Relaxed structures from a DFT study of interstitial N in a stack of amorphous SiO2 between Ru(0001) electrodes with 1.1 more O per nm²

They can include metastable forms and reference structures, such as a clean host or a free molecule. Learned potentials proposed many of the starting structures, and made any amorphous part.

A periodic cell (NO74Ru75Si36), relaxed in r2SCAN:
186
Lattice="9.7515 0 0 0.3751 9.7442 0 0.5397 -0.2174 29.5115" pbc="T T T"
Ru 9.446 0.5 0.041
Ru 7.552 2.508 0.025
Ru 3.078 3.822 0.006
Ru 5.703 4.445 0.029
Ru 1.238 5.755 0.023
Ru 3.778 6.341 0.003
Ru 6.454 7.006 0.04
Ru 9.079 7.69 0.043
Ru 4.578 8.927 0.039
Ru 1.936 8.368 0.072
Ru 7.205 9.61 0.053
Ru 3.809 0.76 2.04
Ru 6.437 1.42 2.046
Ru 1.934 2.712 2.032
Ru 1.182 0.129 2.086
Ru 9.071 2.053 2.074
Ru 4.566 3.352 2.05
Ru 7.187 4.007 2.065
Ru 9.817 4.65 2.068
Ru 2.691 5.302 2.088
Ru 5.321 5.953 2.062
Ru 7.932 6.606 2.069
Ru 0.775 7.228 2.107
Ru 3.461 7.888 2.097
Ru 6.078 8.542 2.092
Ru 8.707 9.198 2.084
Ru 9.446 0.552 4.222
Ru 2.333 1.203 4.204
Ru 4.954 1.842 4.205
Ru 7.564 2.489 4.228
Ru 0.452 3.138 4.23
Ru 3.072 3.79 4.196
Ru 5.697 4.434 4.228
Ru 8.33 5.088 4.216
Ru 1.198 5.726 4.215
Ru 3.834 6.389 4.222
Ru 6.447 7.032 4.24
Ru 9.073 7.687 4.234
Ru 1.945 8.338 4.189
Ru 4.576 8.994 4.211
Ru 7.199 9.645 4.203
Ru 3.823 0.761 6.285
Ru 0.84 7.259 6.345
Ru 1.211 0.113 6.372
Ru 6.442 1.411 6.413
Ru 9.078 2.061 6.362
Ru 1.956 2.699 6.381
Ru 4.576 3.349 6.395
Ru 7.199 4.008 6.369
Ru 9.816 4.658 6.367
Ru 2.701 5.31 6.374
Ru 5.313 5.956 6.369
Ru 7.959 6.581 6.359
Ru 3.448 7.917 6.369
Ru 6.058 8.558 6.378
Ru 8.711 9.208 6.358
Ru 9.481 0.577 8.415
Ru 7.553 2.476 8.428
Ru 0.502 3.135 8.42
Ru 3.043 3.863 8.413
Ru 5.669 4.41 8.427
Ru 8.313 5.062 8.446
Ru 1.242 5.737 8.411
Ru 3.811 6.409 8.427
Ru 6.47 7.096 8.426
Ru 9.072 7.73 8.406
Ru 1.892 8.293 8.408
Ru 7.267 9.634 8.409
Ru 2.242 1.223 8.483
Ru 5.013 1.91 8.488
Ru 4.576 8.913 8.477
N 3.82 0.75 9.462
O 7.798 7.806 10.069
O 8.086 5.175 10.414
Si 8.085 6.601 11.16
O 9.545 6.848 11.859
O 6.864 6.681 12.221
O 5.509 8.929 12.623
O 2.676 0.563 12.872
O 4.299 6.532 12.992
O 1.828 5.628 13.148
Si 5.697 7.359 13.083
Si 0.707 6.824 13.183
Si 4.195 0.22 13.445
O 1.516 8.207 13.391
O 4.948 1.59 13.884
Si 3.303 5.588 13.862
O 4.039 4.141 14.001
Si 2.385 9.358 14.069
O 9.411 6.765 14.42
O 6.18 7.313 14.613
O 0.41 2.72 14.731
O 7.961 4.443 14.748
O 3.9 9.025 14.652
Si 4.375 2.792 14.842
O 1.192 0.358 15.25
O 2.984 2.268 15.441
O 2.976 6.15 15.354
Si 8.685 5.793 15.453
Si 9.034 3.512 15.561
Si 1.458 1.9 15.682
O 5.396 3.013 16.085
O 9.766 4.849 16.23
Si 6.276 7.239 16.206
O 7.717 6.554 16.479
O 8.493 2.524 16.753
Si 3.455 6.537 16.833
O 6.282 8.728 16.81
O 5.082 6.358 16.869
O 1.19 2.31 17.239
O 3.125 8.085 17.2
Si 5.627 2.731 17.673
O 6.303 1.283 17.969
Si 9.539 2.588 18.036
O 2.684 5.681 17.99
Si 6.203 9.514 18.214
O 4.182 2.823 18.401
O 6.579 3.831 18.353
O 4.309 -0.13 18.744
O 9.193 4.02 18.737
Si 3.404 8.654 18.693
O 2.138 9.52 19.118
O 9.582 1.515 19.251
Si 7.718 4.447 19.299
O 7.397 6.027 19.318
O 7.045 8.701 19.318
Si 2.817 5.986 19.6
O 3.702 7.362 19.659
Si 3.641 3.064 19.899
Si 1.195 1.002 19.991
O 2.257 2.235 20.108
Si 7.548 7.412 20.131
O 3.437 4.64 20.212
O 9.115 7.627 20.384
O 1.541 6.329 20.515
O 7.705 3.848 20.807
O 4.802 2.656 20.967
O 0.841 0.376 21.421
Si 10.058 6.825 21.416
O 6.791 7.227 21.558
O 9.372 5.5 22.049
Si 8.486 4.152 22.182
O 3.606 1.028 22.479
Si 4.671 2.247 22.514
O 10.283 7.875 22.631
O 9.406 2.905 22.685
Si 1.288 9.303 22.805
Si 6.705 7.867 23.037
O 7.763 9.126 23.096
O 6.003 1.624 23.176
O 5.23 8.49 23.234
O 7.346 4.351 23.301
O 2.708 8.723 23.297
O 4.159 3.49 23.428
Si 4.054 9.534 23.516
O 0.545 0.697 23.917
Si 6.952 0.639 24.036
Si 9.518 2.109 24.107
O 6.944 6.755 24.194
O 8.069 1.621 24.631
Si 7.066 5.196 24.64
Si 4.206 4.12 24.92
O 3.789 0.519 24.959
O 3.263 5.407 25.084
O 10.117 3.12 25.231
O 6.278 -0.157 25.262
O 5.709 4.59 25.29
O 8.243 4.974 25.715
O 3.63 2.987 25.966
Si 9.641 4.335 26.239
O 0.945 5.572 26.209
Si 3.813 1.43 26.28
O 2.718 7.672 26.305
Si 2.487 6.046 26.363
Si 5.961 -0.192 26.832
O 5.264 1.306 27.081
O 2.72 0.613 27.201
O 5.047 8.568 27.234
Si 3.331 8.663 27.47
O 7.686 9.213 27.577
O 9.48 3.741 27.746
O 3.058 5.461 27.783
Ru 2.811 0.978 29.503
Ru 5.459 1.647 29.488
Ru 0.933 2.945 29.503
Ru 8.866 4.847 29.495

A periodic cell (NO74Ru75Si36), relaxed in r2SCAN:
186
Lattice="9.7515 0 0 0.3751 9.7442 0 0.5397 -0.2174 29.5115" pbc="T T T"
Ru 9.442 0.488 0.039
Ru 7.552 2.5 0.021
Ru 3.074 3.814 0.008
Ru 5.698 4.443 0.026
Ru 1.233 5.746 0.025
Ru 3.769 6.336 0.006
Ru 6.452 6.996 0.037
Ru 9.079 7.686 0.042
Ru 4.576 8.919 0.04
Ru 7.201 9.604 0.049
Ru 1.94 8.363 0.077
Ru 6.429 1.406 2.04
Ru 1.933 2.709 2.027
Ru 4.559 3.343 2.046
Ru 1.177 0.115 2.088
Ru 3.811 0.755 2.05
Ru 9.07 2.044 2.066
Ru 7.184 4.002 2.059
Ru 9.807 4.636 2.065
Ru 2.695 5.287 2.093
Ru 5.315 5.941 2.059
Ru 7.933 6.596 2.065
Ru 0.775 7.231 2.107
Ru 3.454 7.884 2.091
Ru 6.078 8.546 2.089
Ru 8.7 9.192 2.086
Ru 9.44 0.541 4.222
Ru 2.329 1.202 4.188
Ru 4.948 1.832 4.212
Ru 7.568 2.482 4.218
Ru 0.448 3.131 4.217
Ru 3.072 3.781 4.218
Ru 5.693 4.431 4.224
Ru 8.324 5.08 4.209
Ru 1.192 5.719 4.191
Ru 3.83 6.384 4.216
Ru 6.451 7.021 4.209
Ru 9.074 7.679 4.239
Ru 1.945 8.325 4.213
Ru 4.574 8.986 4.213
Ru 7.19 9.635 4.229
Ru 3.445 7.906 6.298
Ru 1.201 0.089 6.368
Ru 3.822 0.745 6.376
Ru 6.441 1.402 6.39
Ru 9.07 2.057 6.36
Ru 1.942 2.701 6.359
Ru 4.574 3.353 6.372
Ru 7.201 3.998 6.364
Ru 9.813 4.643 6.361
Ru 2.702 5.309 6.387
Ru 5.303 5.947 6.384
Ru 7.959 6.576 6.355
Ru 0.845 7.252 6.366
Ru 6.054 8.552 6.378
Ru 8.706 9.202 6.354
Ru 9.492 0.568 8.413
Ru 2.302 1.254 8.408
Ru 4.94 1.84 8.422
Ru 7.562 2.457 8.415
Ru 0.476 3.119 8.411
Ru 3.06 3.803 8.421
Ru 5.671 4.421 8.424
Ru 8.314 5.046 8.445
Ru 1.179 5.678 8.402
Ru 6.526 7.046 8.397
Ru 9.075 7.723 8.409
Ru 7.186 9.652 8.431
Ru 3.84 6.299 8.481
Ru 1.858 8.362 8.477
Ru 4.617 9.05 8.48
N 3.429 7.903 9.457
O 7.8 7.789 10.073
O 8.103 5.164 10.42
Si 8.084 6.59 11.166
O 9.537 6.845 11.876
O 6.852 6.67 12.216
O 5.516 8.927 12.634
O 2.692 0.569 12.873
O 4.299 6.532 13.008
Si 5.698 7.355 13.089
O 1.825 5.634 13.158
Si 0.708 6.833 13.193
O 1.522 8.215 13.387
Si 4.205 0.22 13.458
O 4.959 1.591 13.891
Si 3.298 5.588 13.872
O 4.027 4.137 14.008
Si 2.388 9.366 14.066
O 9.424 6.788 14.441
O 6.19 7.308 14.617
O 0.435 2.745 14.738
O 3.899 9.029 14.66
Si 4.381 2.793 14.848
O 7.98 4.461 14.751
O 1.191 0.37 15.242
O 2.973 6.15 15.364
O 3.001 2.252 15.46
Si 8.695 5.812 15.467
Si 9.052 3.531 15.566
Si 1.468 1.907 15.688
O 5.407 3.025 16.085
O 9.775 4.867 16.245
Si 6.277 7.243 16.21
O 7.721 6.566 16.491
O 8.505 2.537 16.75
Si 3.457 6.541 16.84
O 6.273 8.735 16.808
O 5.084 6.361 16.872
O 1.199 2.314 17.245
O 3.131 8.089 17.206
Si 5.631 2.738 17.673
O 6.305 1.289 17.967
Si 9.545 2.593 18.038
O 2.685 5.688 17.999
Si 6.204 9.52 18.213
O 4.185 2.833 18.399
O 6.585 3.834 18.355
O 9.201 4.023 18.743
Si 3.41 8.659 18.699
O 4.312 -0.123 18.752
O 2.141 9.522 19.124
O 9.583 1.517 19.25
Si 7.724 4.45 19.3
O 7.405 6.03 19.319
O 7.051 8.703 19.312
Si 2.822 5.992 19.608
O 3.709 7.367 19.665
Si 3.642 3.069 19.897
Si 1.196 1.006 19.992
O 2.258 2.239 20.106
Si 7.553 7.416 20.128
O 3.439 4.644 20.217
O 9.12 7.632 20.383
O 1.549 6.338 20.527
O 7.705 3.849 20.808
O 4.804 2.658 20.963
O 0.835 0.382 21.422
Si 10.06 6.831 21.419
O 6.795 7.23 21.554
O 9.372 5.504 22.047
Si 8.487 4.156 22.182
O 3.602 1.036 22.477
Si 4.669 2.253 22.511
O 10.277 7.88 22.635
O 9.408 2.908 22.684
Si 1.285 9.307 22.804
Si 6.703 7.871 23.032
O 7.761 9.13 23.093
O 5.999 1.628 23.174
O 5.229 8.498 23.223
O 7.348 4.354 23.301
O 2.708 8.726 23.288
O 4.158 3.498 23.423
Si 4.052 9.539 23.509
O 0.547 0.701 23.919
Si 6.949 0.643 24.032
Si 9.517 2.112 24.105
O 6.936 6.758 24.191
O 8.067 1.623 24.626
Si 7.064 5.2 24.638
Si 4.205 4.123 24.917
O 3.787 0.519 24.954
O 3.264 5.412 25.084
O 10.113 3.124 25.229
O 6.276 -0.154 25.258
O 5.709 4.59 25.288
O 8.243 4.983 25.712
O 3.624 2.988 25.958
Si 9.638 4.337 26.238
O 0.946 5.57 26.212
Si 3.807 1.432 26.274
O 2.711 7.675 26.306
Si 2.487 6.048 26.365
Si 5.956 -0.19 26.826
O 5.257 1.308 27.077
O 2.715 0.613 27.194
O 5.044 8.567 27.228
Si 3.331 8.667 27.466
O 7.679 9.219 27.575
O 9.471 3.738 27.743
O 3.061 5.469 27.785
Ru 2.805 0.975 29.499
Ru 5.452 1.643 29.48
Ru 0.927 2.937 29.495
Ru 8.857 4.839 29.493

A periodic cell (NO74Ru75Si36), relaxed in r2SCAN:
186
Lattice="9.7515 0 0 0.3751 9.7442 0 0.5397 -0.2174 29.5115" pbc="T T T"
Ru 9.451 0.477 0.037
Ru 7.566 2.489 0.025
Ru 3.092 3.803 0.015
Ru 5.706 4.429 0.028
Ru 1.248 5.739 0.024
Ru 3.785 6.319 -0.001
Ru 6.462 6.988 0.037
Ru 9.088 7.673 0.04
Ru 4.585 8.911 0.034
Ru 7.211 9.592 0.045
Ru 1.95 8.354 0.075
Ru 3.82 0.739 2.047
Ru 6.447 1.394 2.037
Ru 1.946 2.693 2.029
Ru 4.574 3.338 2.048
Ru 1.197 0.102 2.084
Ru 9.076 2.037 2.07
Ru 7.196 3.99 2.065
Ru 9.82 4.631 2.068
Ru 2.706 5.285 2.093
Ru 5.329 5.935 2.061
Ru 7.943 6.587 2.066
Ru 0.789 7.217 2.104
Ru 3.468 7.871 2.1
Ru 6.087 8.53 2.084
Ru 8.708 9.176 2.079
Ru 9.455 0.529 4.195
Ru 2.342 1.185 4.201
Ru 4.967 1.82 4.181
Ru 7.581 2.469 4.222
Ru 0.458 3.124 4.214
Ru 3.088 3.765 4.213
Ru 5.705 4.416 4.226
Ru 8.338 5.065 4.22
Ru 1.203 5.711 4.194
Ru 3.843 6.361 4.228
Ru 6.458 7.013 4.232
Ru 9.086 7.666 4.233
Ru 1.954 8.32 4.217
Ru 4.583 8.979 4.219
Ru 7.205 9.625 4.223
Ru 1.955 2.69 6.289
Ru 0.851 7.232 6.349
Ru 1.216 0.098 6.364
Ru 3.823 0.744 6.379
Ru 6.458 1.39 6.387
Ru 9.092 2.044 6.37
Ru 4.579 3.336 6.397
Ru 7.212 3.989 6.363
Ru 9.834 4.631 6.378
Ru 2.707 5.282 6.396
Ru 5.324 5.933 6.373
Ru 7.962 6.565 6.357
Ru 3.459 7.893 6.358
Ru 6.076 8.534 6.361
Ru 8.714 9.186 6.354
Ru 9.419 0.495 8.393
Ru 5.017 1.804 8.413
Ru 7.597 2.448 8.419
Ru 5.678 4.392 8.427
Ru 1.222 5.789 8.408
Ru 3.818 6.368 8.429
Ru 6.486 7.065 8.416
Ru 9.068 7.697 8.394
Ru 1.973 8.347 8.416
Ru 4.547 8.991 8.424
Ru 7.22 9.636 8.425
Ru 2.359 1.094 8.48
Ru 0.395 3.14 8.469
Ru 3.155 3.846 8.482
Ru 8.339 5.036 8.462
N 1.958 2.691 9.455
O 7.791 7.818 10.066
O 8.076 5.193 10.424
Si 8.076 6.621 11.163
O 9.538 6.869 11.859
O 6.857 6.702 12.227
O 5.5 8.947 12.627
O 2.675 0.578 12.871
O 4.29 6.551 12.993
O 1.819 5.647 13.15
Si 5.688 7.376 13.087
Si 0.699 6.842 13.184
O 1.509 8.225 13.391
Si 4.19 0.237 13.456
O 4.943 1.607 13.889
Si 3.294 5.604 13.862
O 4.032 4.157 13.999
Si 2.376 9.376 14.068
O 9.403 6.785 14.421
O 6.168 7.329 14.618
O 0.4 2.741 14.731
O 3.89 9.044 14.66
Si 4.366 2.811 14.844
O 7.951 4.464 14.75
O 1.181 0.379 15.245
O 2.973 2.286 15.439
O 2.97 6.162 15.356
Si 8.677 5.814 15.455
Si 9.024 3.533 15.563
Si 1.447 1.92 15.682
O 5.385 3.033 16.088
O 9.757 4.869 16.232
Si 6.267 7.256 16.21
O 7.71 6.574 16.481
O 8.484 2.544 16.755
Si 3.447 6.551 16.836
O 6.273 8.745 16.814
O 5.074 6.374 16.874
O 1.181 2.327 17.239
O 3.116 8.098 17.201
Si 5.617 2.749 17.675
O 6.292 1.3 17.97
Si 9.53 2.606 18.038
O 2.676 5.695 17.993
Si 6.193 9.53 18.217
O 4.172 2.841 18.404
O 6.57 3.847 18.354
O 4.299 -0.114 18.746
O 9.185 4.037 18.739
Si 3.394 8.67 18.694
O 2.128 9.539 19.114
O 9.573 1.533 19.253
Si 7.709 4.464 19.299
O 7.388 6.044 19.315
O 7.035 8.718 19.323
Si 2.809 6.001 19.604
O 3.69 7.38 19.662
Si 3.631 3.081 19.902
Si 1.186 1.018 19.991
O 2.247 2.252 20.111
Si 7.539 7.427 20.132
O 3.429 4.656 20.217
O 9.106 7.641 20.387
O 1.532 6.343 20.519
O 7.694 3.866 20.808
O 4.792 2.67 20.97
O 0.835 0.386 21.42
Si 10.049 6.839 21.418
O 6.782 7.235 21.559
O 9.363 5.514 22.052
Si 8.478 4.166 22.183
O 3.601 1.034 22.478
Si 4.662 2.256 22.515
O 10.274 7.888 22.633
O 9.399 2.916 22.68
Si 1.282 9.315 22.805
Si 6.698 7.876 23.038
O 7.755 9.136 23.091
O 5.996 1.635 23.174
O 5.223 8.496 23.237
O 7.342 4.359 23.306
O 2.701 8.732 23.299
O 4.149 3.495 23.433
Si 4.048 9.542 23.517
O 0.542 0.711 23.915
Si 6.947 0.649 24.032
Si 9.512 2.122 24.103
O 6.941 6.764 24.196
O 8.064 1.631 24.627
Si 7.059 5.205 24.644
Si 4.198 4.126 24.924
O 3.785 0.528 24.958
O 3.251 5.41 25.084
O 10.111 3.134 25.224
O 6.277 -0.149 25.258
O 5.7 4.602 25.291
O 8.233 4.979 25.723
O 3.629 2.992 25.973
Si 9.636 4.343 26.239
O 0.934 5.585 26.208
Si 3.814 1.434 26.283
O 2.712 7.678 26.305
Si 2.478 6.052 26.363
Si 5.963 -0.193 26.827
O 5.265 1.305 27.082
O 2.724 0.612 27.205
O 5.05 8.563 27.222
Si 3.34 8.663 27.467
O 7.688 9.211 27.57
O 9.486 3.739 27.743
O 3.052 5.466 27.78
Ru 2.822 0.961 29.503
Ru 5.468 1.632 29.478
Ru 0.934 2.93 29.505
Ru 8.877 4.829 29.498

A periodic cell (NO74Ru75Si36), relaxed in r2SCAN:
186
Lattice="9.7515 0 0 0.3751 9.7442 0 0.5397 -0.2174 29.5115" pbc="T T T"
Ru 9.437 0.493 0.041
Ru 7.542 2.502 0.026
Ru 3.066 3.813 0.011
Ru 5.69 4.443 0.025
Ru 1.228 5.752 0.025
Ru 3.764 6.337 -0.001
Ru 6.44 7 0.036
Ru 9.068 7.682 0.046
Ru 4.57 8.924 0.035
Ru 1.931 8.364 0.076
Ru 7.192 9.607 0.052
Ru 6.422 1.411 2.044
Ru 1.931 2.71 2.034
Ru 4.549 3.346 2.049
Ru 1.175 0.119 2.078
Ru 3.799 0.761 2.051
Ru 9.055 2.046 2.074
Ru 7.178 4.004 2.059
Ru 9.802 4.647 2.064
Ru 2.683 5.295 2.094
Ru 5.308 5.951 2.055
Ru 7.915 6.594 2.068
Ru 0.775 7.225 2.108
Ru 3.446 7.88 2.098
Ru 6.07 8.542 2.086
Ru 8.687 9.199 2.084
Ru 9.435 0.543 4.213
Ru 2.322 1.203 4.208
Ru 4.938 1.835 4.213
Ru 7.558 2.483 4.227
Ru 0.437 3.142 4.2
Ru 3.06 3.778 4.224
Ru 5.691 4.433 4.217
Ru 8.318 5.08 4.211
Ru 1.185 5.727 4.223
Ru 3.817 6.384 4.227
Ru 6.435 7.028 4.23
Ru 9.061 7.681 4.209
Ru 1.934 8.333 4.211
Ru 4.57 8.99 4.196
Ru 7.187 9.64 4.225
Ru 1.194 0.107 6.285
Ru 7.94 6.576 6.348
Ru 3.802 0.758 6.38
Ru 6.44 1.407 6.389
Ru 9.072 2.05 6.371
Ru 1.934 2.696 6.381
Ru 4.565 3.353 6.376
Ru 7.182 4.008 6.364
Ru 9.807 4.652 6.37
Ru 2.689 5.307 6.377
Ru 5.306 5.944 6.37
Ru 0.834 7.258 6.37
Ru 3.427 7.913 6.374
Ru 6.056 8.55 6.366
Ru 8.702 9.212 6.363
Ru 4.931 1.854 8.425
Ru 7.575 2.471 8.419
Ru 0.442 3.192 8.41
Ru 3.052 3.787 8.429
Ru 5.66 4.406 8.423
Ru 8.295 5.054 8.445
Ru 1.236 5.74 8.42
Ru 3.809 6.414 8.422
Ru 6.463 7.072 8.419
Ru 8.999 7.668 8.371
Ru 4.596 8.962 8.411
Ru 7.21 9.652 8.423
Ru 9.375 0.581 8.464
Ru 2.394 1.267 8.485
Ru 1.964 8.264 8.482
N 1.195 0.121 9.451
O 7.789 7.781 10.08
O 8.089 5.153 10.421
Si 8.085 6.579 11.167
O 9.548 6.83 11.86
O 6.872 6.661 12.239
O 5.52 8.918 12.627
O 2.7 0.562 12.866
O 4.305 6.524 12.997
Si 5.704 7.348 13.091
O 1.833 5.626 13.157
Si 0.714 6.824 13.181
O 1.527 8.207 13.375
Si 4.211 0.212 13.455
O 4.966 1.581 13.89
Si 3.308 5.581 13.868
O 4.038 4.13 14.001
Si 2.392 9.358 14.056
O 9.424 6.779 14.425
O 6.179 7.308 14.623
O 0.432 2.731 14.729
O 7.98 4.451 14.743
O 3.902 9.019 14.653
Si 4.386 2.786 14.843
O 1.195 0.36 15.233
O 3.001 2.249 15.446
O 2.99 6.142 15.362
Si 8.699 5.802 15.454
Si 9.053 3.521 15.558
Si 1.47 1.898 15.679
O 5.407 3.018 16.084
O 9.781 4.858 16.229
Si 6.284 7.237 16.215
O 7.728 6.555 16.482
O 8.508 2.532 16.747
Si 3.465 6.537 16.84
O 6.291 8.728 16.814
O 5.092 6.358 16.883
O 1.203 2.308 17.236
O 3.136 8.086 17.203
Si 5.639 2.735 17.672
O 6.313 1.286 17.966
Si 9.552 2.592 18.033
O 2.69 5.686 17.998
Si 6.214 9.517 18.215
O 6.594 3.833 18.349
O 4.195 2.829 18.402
O 4.32 -0.126 18.746
O 9.207 4.024 18.734
Si 3.416 8.658 18.696
O 2.149 9.525 19.12
O 9.592 1.52 19.248
Si 7.731 4.451 19.295
O 7.406 6.03 19.316
O 7.059 8.707 19.32
Si 2.829 5.991 19.608
O 3.713 7.368 19.663
Si 3.651 3.069 19.899
Si 1.205 1.007 19.991
O 2.266 2.241 20.106
Si 7.56 7.415 20.13
O 3.45 4.644 20.216
O 9.128 7.624 20.381
O 1.558 6.334 20.531
O 7.716 3.852 20.804
O 4.812 2.658 20.968
O 0.847 0.383 21.421
Si 10.067 6.828 21.42
O 6.804 7.231 21.558
O 9.381 5.503 22.053
Si 8.492 4.157 22.182
O 3.611 1.031 22.476
Si 4.673 2.252 22.515
O 10.282 7.882 22.633
O 9.409 2.908 22.687
Si 1.292 9.309 22.804
Si 6.71 7.873 23.036
O 7.764 9.135 23.095
O 6.003 1.634 23.186
O 5.234 8.493 23.229
O 7.348 4.357 23.297
O 2.712 8.726 23.293
O 4.154 3.496 23.425
Si 4.058 9.537 23.513
O 0.551 0.702 23.918
Si 6.954 0.645 24.039
Si 9.522 2.113 24.108
O 6.949 6.76 24.194
O 8.074 1.624 24.633
Si 7.066 5.2 24.637
Si 4.204 4.124 24.918
O 3.791 0.522 24.956
O 3.26 5.411 25.085
O 10.121 3.124 25.23
O 6.281 -0.154 25.263
O 5.707 4.597 25.283
O 8.24 4.972 25.714
O 3.63 2.99 25.963
Si 9.641 4.338 26.237
O 0.94 5.579 26.206
Si 3.811 1.433 26.277
O 2.714 7.677 26.306
Si 2.482 6.052 26.362
Si 5.96 -0.189 26.832
O 5.261 1.308 27.081
O 2.718 0.616 27.197
O 5.046 8.569 27.228
Si 3.333 8.668 27.468
O 7.686 9.222 27.578
O 9.481 3.743 27.744
O 3.049 5.468 27.784
Ru 2.8 0.976 29.506
Ru 5.448 1.646 29.482
Ru 0.92 2.943 29.496
Ru 8.854 4.84 29.492

A periodic cell (NO74Ru75Si36), relaxed in r2SCAN:
186
Lattice="9.7515 0 0 0.3751 9.7442 0 0.5397 -0.2174 29.5115" pbc="T T T"
Ru 9.408 0.501 0.035
Ru 7.519 2.515 0.022
Ru 3.037 3.826 0.002
Ru 5.668 4.458 0.029
Ru 1.207 5.758 0.027
Ru 3.739 6.351 0.005
Ru 6.42 7.015 0.043
Ru 9.046 7.697 0.044
Ru 4.547 8.934 0.033
Ru 1.908 8.377 0.071
Ru 7.169 9.619 0.056
Ru 3.772 0.773 2.039
Ru 6.398 1.425 2.042
Ru 1.899 2.716 2.023
Ru 4.53 3.357 2.047
Ru 1.148 0.133 2.08
Ru 9.035 2.06 2.068
Ru 7.152 4.013 2.063
Ru 9.781 4.656 2.062
Ru 2.656 5.31 2.095
Ru 5.285 5.962 2.057
Ru 7.897 6.616 2.074
Ru 0.745 7.239 2.107
Ru 3.419 7.899 2.094
Ru 6.046 8.558 2.093
Ru 8.667 9.206 2.086
Ru 9.407 0.564 4.214
Ru 2.295 1.213 4.203
Ru 4.915 1.854 4.205
Ru 7.529 2.501 4.221
Ru 0.41 3.151 4.214
Ru 3.031 3.791 4.19
Ru 5.658 4.449 4.219
Ru 8.294 5.099 4.197
Ru 1.163 5.738 4.222
Ru 3.791 6.397 4.215
Ru 6.411 7.043 4.233
Ru 9.037 7.694 4.238
Ru 1.91 8.342 4.217
Ru 4.538 9.008 4.189
Ru 7.156 9.65 4.229
Ru 1.158 0.119 6.349
Ru 5.277 5.967 6.319
Ru 0.801 7.268 6.349
Ru 3.781 0.768 6.357
Ru 6.406 1.424 6.382
Ru 9.037 2.07 6.36
Ru 1.899 2.718 6.363
Ru 4.528 3.366 6.368
Ru 7.154 4.024 6.38
Ru 9.781 4.662 6.355
Ru 2.663 5.317 6.388
Ru 7.913 6.598 6.377
Ru 3.415 7.917 6.374
Ru 6.022 8.566 6.37
Ru 8.669 9.22 6.353
Ru 9.423 0.576 8.403
Ru 2.282 1.205 8.417
Ru 4.895 1.869 8.413
Ru 7.517 2.493 8.419
Ru 0.43 3.14 8.413
Ru 2.972 3.746 8.406
Ru 8.327 5.059 8.444
Ru 1.202 5.735 8.414
Ru 9.019 7.741 8.395
Ru 1.939 8.37 8.42
Ru 4.489 9.071 8.413
Ru 7.17 9.676 8.418
Ru 5.661 4.365 8.468
Ru 3.696 6.428 8.471
Ru 6.481 7.116 8.473
N 5.237 5.946 9.448
O 7.853 7.808 10.112
O 8.249 5.175 10.422
Si 8.166 6.591 11.18
O 9.615 6.873 11.886
O 6.938 6.639 12.239
O 5.584 8.901 12.641
O 2.76 0.535 12.88
O 4.357 6.518 12.999
Si 5.766 7.324 13.089
O 1.883 5.614 13.16
Si 0.773 6.819 13.209
O 1.598 8.189 13.421
Si 4.275 0.195 13.467
O 5.017 1.573 13.898
Si 3.362 5.57 13.864
O 4.098 4.122 13.989
Si 2.46 9.348 14.088
O 9.477 6.763 14.447
O 6.236 7.276 14.624
O 0.457 2.714 14.732
O 3.973 9.018 14.681
Si 4.429 2.781 14.841
O 8.012 4.446 14.752
O 1.255 0.355 15.255
O 3.033 2.264 15.439
O 3.04 6.122 15.362
Si 8.739 5.79 15.469
Si 9.08 3.507 15.562
Si 1.508 1.9 15.685
O 5.441 3.011 16.089
O 9.815 4.837 16.241
Si 6.325 7.225 16.217
O 7.77 6.548 16.498
O 8.535 2.518 16.751
Si 3.503 6.52 16.843
O 6.325 8.722 16.805
O 5.13 6.352 16.891
O 1.235 2.309 17.241
O 3.157 8.067 17.203
Si 5.662 2.724 17.677
O 6.335 1.275 17.97
Si 9.579 2.584 18.035
O 2.725 5.667 17.998
Si 6.235 9.505 18.209
O 4.216 2.82 18.404
O 6.616 3.821 18.354
O 9.229 4.012 18.741
Si 3.436 8.642 18.695
O 4.715 9.602 18.736
O 2.17 9.508 19.124
O 9.615 1.506 19.244
Si 7.753 4.437 19.301
O 7.426 6.015 19.324
O 7.075 8.691 19.314
Si 2.847 5.977 19.608
O 3.732 7.354 19.666
Si 3.668 3.057 19.9
Si 1.224 0.992 19.991
O 2.286 2.225 20.106
Si 7.574 7.403 20.131
O 3.462 4.63 20.223
O 9.141 7.617 20.384
O 1.57 6.324 20.523
O 7.733 3.834 20.807
O 4.828 2.647 20.969
O 0.858 0.373 21.422
Si 10.081 6.816 21.418
O 6.813 7.225 21.557
O 9.393 5.491 22.051
Si 8.503 4.146 22.186
O 3.617 1.024 22.474
Si 4.68 2.245 22.516
O 10.293 7.869 22.633
O 9.418 2.899 22.698
Si 1.298 9.298 22.805
Si 6.716 7.866 23.035
O 7.771 9.127 23.1
O 6.007 1.626 23.192
O 5.24 8.487 23.227
O 7.354 4.35 23.295
O 2.719 8.717 23.294
O 4.157 3.49 23.422
Si 4.064 9.53 23.51
O 0.553 0.688 23.921
Si 6.956 0.635 24.044
Si 9.525 2.099 24.116
O 6.95 6.753 24.192
O 8.076 1.612 24.641
Si 7.066 5.192 24.634
Si 4.202 4.12 24.914
O 3.793 0.516 24.953
O 3.258 5.406 25.085
O 10.12 3.109 25.243
O 6.279 -0.165 25.266
O 5.706 4.59 25.28
O 8.24 4.966 25.711
O 3.625 2.986 25.958
Si 9.634 4.327 26.242
O 0.94 5.562 26.216
Si 3.804 1.429 26.273
O 2.7 7.669 26.307
Si 2.479 6.042 26.365
Si 5.946 -0.197 26.832
O 5.252 1.303 27.078
O 2.704 0.613 27.186
O 5.028 8.566 27.226
Si 3.315 8.667 27.464
O 7.665 9.201 27.585
O 9.456 3.738 27.749
O 3.049 5.462 27.787
Ru 2.778 0.985 29.493
Ru 5.422 1.659 29.482
Ru 0.896 2.953 29.496
Ru 8.83 4.856 29.492
